Relaxed point defects in HfSiO4 (I41/amd)

Each is one defect in a periodic cell, named by the atoms that it adds and removes. Nearby atoms may have rearranged, and its site needn't be the most stable one. Unless it was free, the lattice is the bulk crystal's, which may come from another functional.

One interstitial Ne atom (Hf16NeO64Si16), loosely relaxed in r2SCAN:
97
Lattice="6.5819 -6.5819 5.9715 6.5819 6.5819 5.9715 -6.5819 -6.5819 5.9715" pbc="T T T"
O -1.227 -1.673 2.66
O 1.206 -1.745 2.661
Si -0.005 -1.665 3.737
Hf 3.317 1.667 3.717
O 3.299 -2.839 4.134
O 3.261 -0.416 4.111
O -0.005 -2.859 4.834
O -0.009 -0.425 4.792
Hf 0.017 -4.927 5.212
Si 3.283 -1.622 5.213
O 2.068 -4.932 5.634
O 4.47 -4.862 5.588
O -2.03 -4.842 5.581
O 2.073 1.648 5.616
O 4.498 1.645 5.634
O -4.459 -4.946 5.682
O 2.07 -1.63 6.296
O 4.505 -1.612 6.287
Si -3.176 -4.894 6.715
Si 3.289 -4.921 6.709
Hf -0.002 -1.635 6.72
Hf 6.585 -1.626 6.713
Si 3.278 1.651 6.712
Hf 6.537 4.917 6.72
O 0.002 -6.14 7.139
O 6.166 -6.086 7.127
O 0.003 -3.704 7.143
O 6.581 -3.692 7.125
O 6.589 0.436 7.123
O 6.552 2.862 7.115
Ne -4.937 -6.438 7.455
O -2.879 -6.087 7.8
O 3.289 -6.14 7.788
O -3.288 -3.691 7.802
O 3.288 -3.705 7.784
O 3.279 0.438 7.797
O 3.27 2.868 7.791
Hf -3.245 -8.248 8.208
Hf 3.286 -8.218 8.214
Si 0.002 -4.921 8.217
Si 6.467 -4.895 8.212
Hf 3.294 -1.636 8.206
Si 6.579 1.651 8.201
O -1.202 -8.256 8.626
O 1.224 -8.206 8.623
O -1.213 -1.612 8.64
O 1.222 -1.63 8.631
O 5.368 -1.638 8.619
O 7.8 -1.62 8.625
O 7.752 -4.95 9.243
O -1.179 -4.863 9.339
O 1.224 -4.931 9.292
O 5.322 -4.841 9.346
O 5.361 1.647 9.267
O 7.797 1.664 9.279
Si 0.013 -8.222 9.704
Hf 3.275 -4.927 9.716
Si 0.009 -1.621 9.714
Si 6.583 -1.634 9.702
Hf 3.291 1.657 9.71
Hf 9.873 1.663 9.698
O 3.273 -9.429 10.113
O 3.301 -6.997 10.118
O 3.298 -2.859 10.091
O 9.857 -2.85 10.112
O 3.3 -0.425 10.135
O 9.88 -0.416 10.127
O 0.016 -9.432 10.785
O -0.006 -6.998 10.771
O -0.009 -2.839 10.793
O 6.602 -2.847 10.786
O 0.031 -0.417 10.818
O 6.573 -0.417 10.781
Hf -0.026 -11.494 11.208
Si 3.291 -8.216 11.196
Hf 0.001 -4.921 11.199
Hf 6.58 -4.926 11.188
Si 3.297 -1.666 11.19
Si 9.86 -1.64 11.194
O 2.075 -4.918 11.62
O 4.512 -4.934 11.632
O 2.073 -8.203 12.273
O 4.506 -8.221 12.279
O 2.086 -1.751 12.266
O 4.518 -1.672 12.267
O 11.075 -1.676 12.273
O 8.65 -1.624 12.276
Si 3.294 -4.931 12.697
Hf 6.586 -1.637 12.687
O 6.595 -6.143 13.101
O 6.604 -3.713 13.107
O 3.283 -6.146 13.775
O 3.32 -3.72 13.784
Hf 3.288 -8.207 14.183
Si 6.595 -4.93 14.187
O 5.374 -4.937 15.264
O 7.801 -4.935 15.281

One interstitial Ne atom (Hf16NeO64Si16, charge -1, atomic moments summing to 0.8 μB), relaxed in r2SCAN:
97
Lattice="6.5819 -6.5819 5.9715 6.5819 6.5819 5.9715 -6.5819 -6.5819 5.9715" pbc="T T T"
O -1.226 -1.676 2.671
O 1.212 -1.734 2.661
Si 0.004 -1.662 3.734
Hf 3.314 1.66 3.711
O 3.297 -2.843 4.14
O 3.261 -0.411 4.122
O -0.002 -2.857 4.833
O -0.002 -0.423 4.795
Hf 0.02 -4.925 5.215
Si 3.281 -1.623 5.212
O 2.066 -4.927 5.639
O 4.468 -4.859 5.584
O -2.028 -4.84 5.577
O 4.498 1.646 5.632
O 2.074 1.652 5.62
O -4.451 -4.929 5.677
O 2.07 -1.633 6.298
O 4.503 -1.614 6.286
Si -3.17 -4.892 6.715
Si 3.292 -4.919 6.707
Hf -0.002 -1.635 6.722
Hf 6.584 -1.631 6.712
Si 3.282 1.652 6.712
Hf 6.531 4.915 6.728
O 0 -6.135 7.138
O 6.155 -6.086 7.129
O -0.001 -3.705 7.146
O 6.572 -3.694 7.128
O 6.584 0.428 7.127
O 6.553 2.844 7.115
Ne -4.937 -6.409 7.447
O -2.87 -6.082 7.796
O 3.289 -6.134 7.787
O -3.278 -3.691 7.802
O 3.292 -3.705 7.784
O 3.281 0.437 7.794
O 3.276 2.863 7.795
Hf -3.24 -8.246 8.201
Hf 3.295 -8.216 8.203
Si -0.002 -4.921 8.219
Si 6.461 -4.899 8.211
Hf 3.294 -1.635 8.205
Si 6.575 1.643 8.203
O -1.183 -8.251 8.63
O 1.237 -8.207 8.627
O -1.211 -1.61 8.642
O 1.222 -1.629 8.629
O 5.368 -1.638 8.625
O 7.798 -1.624 8.624
O 7.744 -4.942 9.246
O -1.179 -4.865 9.343
O 1.224 -4.929 9.288
O 5.361 1.639 9.272
O 7.794 1.657 9.28
O 5.32 -4.845 9.35
Si 0.025 -8.218 9.706
Hf 3.272 -4.927 9.712
Si 0.012 -1.62 9.716
Si 6.584 -1.634 9.704
Hf 3.289 1.657 9.708
Hf 9.873 1.666 9.696
O 3.275 -9.429 10.112
O 3.297 -6.996 10.122
O 3.294 -2.857 10.091
O 9.849 -2.85 10.109
O 3.293 -0.423 10.136
O 9.866 -0.414 10.126
O 0.022 -9.429 10.786
O 0.009 -6.994 10.775
O -0.008 -2.842 10.785
O 6.599 -2.848 10.784
O 0.037 -0.411 10.811
O 6.578 -0.415 10.78
Hf -0.024 -11.5 11.214
Si 3.29 -8.217 11.195
Hf 0.001 -4.916 11.202
Hf 6.582 -4.925 11.191
Si 3.287 -1.666 11.192
Si 9.847 -1.64 11.192
O 2.079 -4.921 11.618
O 4.512 -4.938 11.627
O 2.075 -8.21 12.274
O 4.507 -8.221 12.274
O 2.079 -1.747 12.264
O 4.517 -1.675 12.255
O 11.056 -1.676 12.267
O 8.636 -1.629 12.271
Si 3.298 -4.935 12.697
Hf 6.578 -1.636 12.697
O 6.593 -6.145 13.103
O 6.598 -3.719 13.106
O 3.287 -6.153 13.77
O 3.321 -3.736 13.787
Hf 3.29 -8.208 14.185
Si 6.591 -4.932 14.186
O 5.376 -4.942 15.266
O 7.8 -4.931 15.277
